Relaxed surfaces of Ba3MoN3 (R-3)

Miller indices refer to the conventional cell with roughly a = 10.2 Å, c = 10.2 Å. A slab's termination, or an adsorbate's site, needn't be the most stable one. Unless it was free, the lattice is the bulk crystal's, which may come from another functional.

A (2-1-13) slab (24 Ba, 8 Mo and 24 N atoms, net moment 4.4 μB), relaxed in r2SCAN:
56
Lattice="6.8847 0 0 -0.6153 15.9235 0 0 0 29.5283" pbc="T T F"
Ba 3.132 4.869 7.831
Ba 1.014 8.626 7.874
N 2.567 7.026 9.177
N 4.186 3.727 9.918
Ba 0.119 3.129 10.113
Mo 3.824 1.93 10.156
Ba 5.089 6.747 10.301
N 0.306 8.454 10.335
N 5.355 0.981 10.44
Mo 1.566 7.124 10.738
Ba 0.329 15.218 10.665
N 0.746 5.554 11.231
Ba 1.783 10.92 11.217
N 2.447 1.526 11.332
N 2.025 13.585 12.185
Ba 3.14 4.327 12.375
Ba 3.88 15.767 12.677
N 3.506 9.715 12.901
Mo 2.962 7.936 12.993
N 4.509 6.829 13.095
Ba 6.232 9.023 13.087
Ba 4.495 12.375 13.382
N 6.292 14.589 13.354
Mo 0.896 13.392 13.608
N 0.282 11.627 13.74
Ba 0.004 5.511 13.808
Ba 1.488 1.161 14.146
N 1.833 7.661 14.428
N 1.975 3.861 15.1
Ba 2.32 10.361 15.382
Ba 3.804 6.011 15.72
N 2.911 15.818 15.789
Mo 2.297 14.053 15.92
Ba 5.583 15.07 16.146
N 3.785 12.856 16.174
Ba 4.461 2.499 16.441
N 6.184 4.693 16.433
Mo 0.847 3.585 16.535
N 0.302 1.806 16.627
Ba 6.198 11.678 16.852
Ba 0.668 7.194 17.153
N 1.168 13.861 17.343
N 1.362 9.995 18.196
Ba 2.025 0.602 18.312
N 3.062 5.968 18.297
Mo 2.242 4.398 18.79
Ba 2.864 12.227 18.864
N 5.338 10.541 19.088
N 3.502 3.068 19.193
Ba 5.604 4.775 19.227
Ba 3.689 8.393 19.416
Mo -0.016 9.592 19.372
N 6.507 7.795 19.61
N 1.241 4.495 20.351
Ba 2.794 2.895 21.654
Ba 0.676 6.653 21.698

A (0001) slab (18 Ba, 6 Mo and 18 N atoms, net moment 2.6 μB), relaxed in r2SCAN:
42
Lattice="10.1621 0 0 5.0811 8.8007 0 0 0 26.6454" pbc="T T F"
Ba 7.778 0.806 8.02
Ba 1.89 1.662 8.02
Ba 5.575 6.333 8.02
N 9.782 1.687 9.529
Mo 5.081 2.934 9.459
N 13.973 7.628 9.529
N 6.732 8.287 9.529
N 5.844 1.343 9.963
N 3.322 3.068 9.963
N 6.077 4.39 9.963
Mo 0 0 10.253
Ba 3.443 0.811 11.543
Ba 7.738 2.576 11.543
Ba 11.075 3.321 11.509
Ba 4.062 5.413 11.543
Ba 7.501 6.35 11.509
Ba 11.911 7.931 11.509
Mo 0 0 12.947
N 8.974 4.518 13.09
N 11.925 5.513 13.09
N 9.588 7.571 13.09
N 8.4 0.355 13.556
N 1.188 1.349 13.556
N 5.655 7.097 13.556
Mo 10.162 5.867 13.698
Ba 6.1 0.454 15.103
Ba 9.249 2.546 15.137
Ba 2.424 3.291 15.103
Ba 6.719 5.056 15.103
Ba 13.495 6.737 15.137
Ba 7.743 8.318 15.137
Mo 10.162 5.867 16.392
N 4.085 1.477 16.683
N 6.84 2.799 16.683
N 4.318 4.524 16.683
N 10.543 4.18 17.117
N 8.511 6.381 17.117
N 11.433 7.04 17.117
Mo 5.081 2.934 17.186
Ba 8.272 4.205 18.625
Ba 12.547 5.061 18.625
Ba 9.668 8.335 18.625
